Relaxed crystal structures

LiCuFeO4 (Imma), relaxed in r2SCAN:
{"group": "Imma", "cell": {"a": 5.423, "b": 5.474, "c": 9.656}, "sites": [["Li", "4e", 0, 0.25, 0.6437], ["Cu", "4c", 0.25, 0.25, 0.25], ["Fe", "4a", 0, 0, 0], ["O", "8h", 0, 0.0282, 0.2234], ["O", "8i", 0.2235, 0.25, 0.9896]]}

LiNiFeO4 (C2/c), relaxed in r2SCAN+U:
{"group": "C2/c", "cell": {"a": 7.839, "b": 8.567, "c": 5.597, "beta": 133.13}, "sites": [["Li", "4e", 0, 0.3862, 0.25], ["Ni", "4a", 0, 0, 0], ["Fe", "4c", 0.25, 0.25, 0], ["O", "8f", 0.0148, 0.2471, 0.9915], ["O", "8f", 0.2204, 0.0185, 0.9636]]}

LiNiCoO4 (Imma), relaxed in r2SCAN:
{"group": "Imma", "cell": {"a": 5.624, "b": 5.627, "c": 7.93}, "sites": [["Li", "4e", 0, 0.25, 0.6199], ["Ni", "4c", 0.25, 0.25, 0.25], ["Co", "4a", 0, 0, 0], ["O", "8h", 0, 0.029, 0.2375], ["O", "8i", 0.2227, 0.25, 0.0152]]}

Fe2MoO4 (Imma), relaxed in r2SCAN:
{"group": "Imma", "cell": {"a": 6.148, "b": 5.793, "c": 8.712}, "sites": [["Fe", "4c", 0.25, 0.25, 0.25], ["Fe", "4e", 0, 0.25, 0.6282], ["Mo", "4a", 0, 0, 0], ["O", "8h", 0, 0.0079, 0.2367], ["O", "8i", 0.249, 0.25, 0.0045]]}

Fe2MoO4 (Cm), relaxed in r2SCAN:
{"group": "Cm", "cell": {"a": 10.425, "b": 6.147, "c": 5.807, "beta": 124.12}, "sites": [["Fe", "2a", 0, 0, 0], ["Fe", "2a", 0.2529, 0, 0.7438], ["Fe", "4b", 0.357, 0.2643, 0.3502], ["Mo", "2a", 0.61, 0, 0.8149], ["Mo", "2a", 0.6171, 0, 0.3808], ["O", "2a", 0.3729, 0, 0.5921], ["O", "2a", 0.3766, 0, 0.1306], ["O", "2a", 0.8516, 0, 0.0938], ["O", "2a", 0.8539, 0, 0.6008], ["O", "4b", 0.1061, 0.2362, 0.5861], ["O", "4b", 0.118, 0.2743, 0.1015]]}
